Relaxed structures: Pca21 HfO2(100) on P2/c InTaO4(010)

1 cell of HfO2(100) on 1 of InTaO4(010), with [010] along [100]; the film is strained by +2.7% and −3.8% in the plane and +1.1% along its normal. The learned potential PET-MAD placed the film on the substrate, for up to three pairs of terminations. DFT then relaxed up to 6 Å on each side of the interface, with the rest of the substrate held and the rest of the film rigid, and the same atoms of each slab alone.

The interface (14 Hf, 8 In, 60 O and 8 Ta atoms), relaxed in r2SCAN+rVV10:
90
Lattice="4.8373 0 0 0.1197 5.1607 0 0 0 56" pbc="T T F"
O 3.59 0.309 7.575
O 1.304 2.278 7.575
In 4.924 3.875 8.112
Ta 2.445 1.293 8.694
O 3.54 2.853 9.213
O 1.474 4.894 9.213
O 3.467 0.305 10.361
O 1.427 2.276 10.36
Ta 2.508 3.87 10.807
In 0.03 1.29 11.614
O 3.744 3.086 11.988
O 1.271 4.654 11.987
O 3.685 0.511 13.342
O 1.212 2.07 13.342
In 0.09 3.87 13.683
Ta 2.449 1.29 14.543
O 3.526 2.906 14.955
O 1.491 4.835 14.955
O 3.466 0.326 16.135
O 1.431 2.255 16.135
Ta 2.508 3.87 16.547
In 0.03 1.29 17.407
O 3.745 3.091 17.748
O 1.272 4.65 17.748
O 3.685 0.511 19.123
O 1.212 2.07 19.123
In 0.09 3.87 19.464
Ta 2.449 1.29 20.324
O 3.526 2.906 20.736
O 1.491 4.835 20.736
O 3.466 0.326 21.916
O 1.431 2.255 21.916
Ta 2.508 3.87 22.329
In 0.03 1.29 23.188
O 3.745 3.091 23.529
O 1.272 4.65 23.529
O 3.684 0.504 24.888
O 1.216 2.073 24.88
In 0.096 3.871 25.248
Ta 2.448 1.292 26.077
O 3.542 2.892 26.518
O 1.472 4.857 26.537
O 1.43 2.287 27.639
O 3.463 0.302 27.658
Ta 2.516 3.859 28.131
In 4.866 1.274 28.877
O 3.769 3.107 29.318
O 1.339 4.682 29.384
O 1.179 2.221 30.407
O 3.807 0.379 30.572
Hf 0.175 3.851 31.101
Hf 2.456 1.342 31.664
O 3.467 3.083 32.128
O 1.236 5.074 32.42
O 1.165 2.541 32.981
O 3.392 0.516 33.389
Hf 2.434 3.897 33.876
Hf 0.128 1.358 34.294
O 4.036 3.16 34.82
O 1.42 0.008 35.264
O 1.482 2.6 35.561
O 3.996 0.609 36.046
Hf 0.19 3.915 36.569
Hf 2.356 1.326 36.944
O 3.363 3.185 37.446
O 1.008 0.024 37.977
O 1.067 2.605 38.166
O 3.303 0.604 38.698
Hf 2.416 3.905 39.199
Hf 0.13 1.334 39.574
O 4.057 3.19 40.097
O 1.429 0.012 40.625
O 1.491 2.592 40.795
O 3.996 0.609 41.323
Hf 0.19 3.915 41.847
Hf 2.356 1.326 42.221
O 3.363 3.185 42.723
O 1.023 0.032 43.197
O 1.088 2.596 43.56
O 3.326 0.554 43.968
Hf 2.446 3.94 44.487
Hf 0.096 1.316 44.897
O 3.904 3.03 45.49
O 1.371 5.052 45.791
O 1.318 2.467 46.417
O 3.805 0.384 46.613
Hf 0.117 3.933 47.283
Hf 2.406 1.302 47.595
O 3.668 2.729 48.272
O 1.331 5.1 48.425

The strained slab of Pca21 HfO2(100) alone (14 Hf and 28 O atoms), relaxed in r2SCAN+rVV10:
42
Lattice="4.8373 0 0 0.1197 5.1607 0 0 0 32" pbc="T T F"
O 1.248 2.525 6.98
O 3.661 0.127 7.171
Hf 0.149 3.861 7.922
Hf 2.424 1.353 8.129
O 3.498 2.941 8.795
O 1.257 5.135 9.034
O 1.162 2.572 9.595
O 3.427 0.45 9.944
Hf 2.445 3.901 10.5
Hf 0.109 1.357 10.874
O 4.03 3.15 11.437
O 1.409 0.014 11.855
O 1.48 2.605 12.169
O 3.991 0.612 12.648
Hf 0.185 3.918 13.171
Hf 2.351 1.328 13.546
O 3.358 3.187 14.048
O 1.003 0.027 14.579
O 1.062 2.608 14.768
O 3.298 0.606 15.3
Hf 2.411 3.908 15.801
Hf 0.125 1.337 16.176
O 4.053 3.193 16.699
O 1.424 0.015 17.227
O 1.486 2.594 17.397
O 3.991 0.612 17.925
Hf 0.185 3.918 18.448
Hf 2.351 1.328 18.823
O 3.358 3.187 19.325
O 1.018 0.035 19.799
O 1.084 2.599 20.162
O 3.321 0.557 20.57
Hf 2.441 3.942 21.089
Hf 0.091 1.318 21.499
O 3.899 3.033 22.092
O 1.366 5.055 22.393
O 1.313 2.469 23.019
O 3.8 0.387 23.215
Hf 0.112 3.936 23.885
Hf 2.401 1.305 24.197
O 3.663 2.732 24.873
O 1.326 5.103 25.027
